Relaxed surfaces of Li4SrPt (Pmma)

Miller indices refer to the conventional cell with roughly a = 7.8 Å, b = 4.4 Å, c = 7.8 Å. A slab's termination, or an adsorbate's site, needn't be the most stable one. Unless it was free, the lattice is the bulk crystal's, which may come from another functional.

A (101) slab (32 Li, 8 Pt and 8 Sr atoms), relaxed in r2SCAN with the first 18 atoms held:
48
Lattice="4.3017 0 0 0 22.3886 0 0 0 26.5896" pbc="T T F"
Li 2.151 3.916 11.328
Li 2.151 15.11 11.328
Li 2.151 9.258 11.59
Li 2.151 20.453 11.59
Li 2.151 1.371 11.967
Li 2.151 12.565 11.967
Sr 0 6.552 12.395
Sr 0 17.746 12.395
Li 0 2.88 13.295
Li 0 14.074 13.295
Sr 0 10.402 14.194
Sr 0 21.596 14.194
Li 2.151 4.389 14.622
Li 2.151 15.583 14.622
Li 2.151 7.695 15
Li 2.151 18.89 15
Li 2.151 1.844 15.262
Li 2.151 13.038 15.262
Li 0 19.421 7.771
Sr 0 15.772 8.691
Sr 0 4.808 8.773
Li 2.151 9.566 8.854
Li 2.151 21.065 9.062
Li 2.151 1.937 9.321
Li 2.151 12.987 9.371
Li 2.151 18.471 9.662
Li 2.151 7.191 9.837
Pt 0 8.515 10.216
Pt 0 19.853 10.221
Li 0 0.037 10.482
Li 0 11.109 10.456
Pt 0 2.591 10.752
Pt 0 13.701 10.78
Pt 0 3.252 15.809
Pt 0 14.363 15.838
Li 0 5.845 16.134
Li 0 16.917 16.107
Pt 0 8.439 16.374
Pt 0 19.489 16.368
Li 2.151 9.762 16.753
Li 2.151 20.871 16.927
Li 2.151 3.966 17.219
Li 2.151 15.017 17.268
Li 2.151 18.278 17.528
Li 2.151 7.387 17.736
Sr 0 12.146 17.816
Sr 0 1.182 17.899
Li 0 19.921 18.819

A (101) slab (16 Li, 4 Pt and 4 Sr atoms), relaxed in r2SCAN with the first 9 atoms held:
24
Lattice="4.3017 0 0 0 11.1943 0 0 0 25.6901" pbc="T T F"
Pt 0 2.545 10.758
Li 2.151 3.916 11.328
Li 2.151 9.258 11.59
Li 2.151 1.371 11.967
Sr 0 6.552 12.395
Li 0 2.88 13.295
Sr 0 10.402 14.194
Li 2.151 4.389 14.622
Li 2.151 7.695 15
Li 0 8.255 7.737
Sr 0 4.66 8.713
Li 2.151 9.851 9.055
Li 2.151 1.869 9.346
Li 2.151 7.274 9.654
Pt 0 8.623 10.194
Li 0 0 10.486
Li 2.151 1.87 15.32
Pt 0 3.239 15.845
Li 0 5.817 16.126
Pt 0 8.393 16.335
Li 2.151 9.759 16.792
Li 2.151 3.932 17.267
Li 2.151 7.334 17.693
Sr 0 1.076 17.854

A (100) slab (32 Li, 8 Pt and 8 Sr atoms), relaxed in r2SCAN with the first 22 atoms held:
48
Lattice="7.8 0 0 0 8.6035 0 0 0 31.459" pbc="T T F"
Li 2.133 2.151 12.342
Li 2.133 6.453 12.342
Pt 1.586 0 13.722
Sr 4.596 0 13.722
Li 7.7 2.151 13.722
Pt 1.586 4.302 13.722
Sr 4.596 4.302 13.722
Li 7.7 6.453 13.722
Li 2.133 2.151 15.102
Li 2.133 6.453 15.102
Li 0 0 15.729
Li 0 4.302 15.729
Li 5.667 2.151 16.357
Li 5.667 6.453 16.357
Sr 3.204 0 17.737
Pt 6.214 0 17.737
Li 0.1 2.151 17.737
Sr 3.204 4.302 17.737
Pt 6.214 4.302 17.737
Li 0.1 6.453 17.737
Li 5.667 2.151 19.117
Li 5.667 6.453 19.117
Li 7.412 0 7.815
Li 5.576 2.418 8.457
Li 5.576 6.185 8.457
Sr 3.073 0 9.578
Pt 6.043 0 9.845
Sr 2.886 4.302 9.835
Li 7.64 2.192 9.998
Li 7.64 6.411 9.998
Pt 5.793 4.302 10.285
Li 5.336 2.042 11.181
Li 5.336 6.562 11.181
Li 7.749 0 11.748
Li 7.667 4.302 11.908
Li 0.133 0 19.551
Li 0.051 4.302 19.711
Li 2.464 2.26 20.278
Li 2.464 6.343 20.278
Pt 2.007 0 21.174
Li 0.16 2.109 21.461
Li 0.16 6.494 21.461
Sr 4.914 0 21.624
Pt 1.757 4.302 21.614
Sr 4.727 4.302 21.881
Li 2.224 1.884 23.002
Li 2.224 6.72 23.002
Li 0.388 4.302 23.644

A (201) slab (32 Li, 8 Pt and 8 Sr atoms), relaxed in r2SCAN:
48
Lattice="4.3017 0 0 0 17.5451 0 0 0 30.1805" pbc="T T F"
Li 2.151 3.538 7.783
Li 2.151 6.156 8.077
Pt 0 4.655 8.983
Li 2.151 9.123 9.435
Sr 0 11.933 9.576
Li 0 15.658 9.574
Li 0 7.026 9.911
Sr 0 1.964 10.179
Li 2.151 4.771 10.281
Pt 0 9.357 11.009
Li 2.151 14.02 11.152
Li 2.151 16.636 11.336
Li 2.151 7.812 11.738
Li 2.151 10.41 11.897
Pt 0 15.067 11.994
Li 2.151 2.124 12.775
Sr 0 5.004 12.972
Li 0 17.397 13.163
Li 0 8.803 13.504
Li 2.151 15.28 13.594
Sr 0 12.528 13.654
Pt 0 2.219 14.119
Li 2.151 0.744 14.964
Li 2.151 7.219 14.975
Li 2.151 3.391 15.205
Li 2.151 9.866 15.217
Pt 0 8.391 16.061
Sr 0 15.627 16.526
Li 2.151 12.875 16.586
Li 0 1.807 16.677
Li 0 10.758 17.017
Sr 0 5.605 17.209
Li 2.151 8.486 17.406
Pt 0 13.088 18.187
Li 2.151 0.2 18.283
Li 2.151 2.798 18.443
Li 2.151 11.519 18.845
Li 2.151 14.135 19.028
Pt 0 1.253 19.171
Li 2.151 5.839 19.9
Sr 0 8.646 20.002
Li 0 3.584 20.269
Li 0 12.497 20.606
Sr 0 16.222 20.604
Li 2.151 1.487 20.745
Pt 0 5.955 21.198
Li 2.151 4.453 22.103
Li 2.151 7.072 22.398
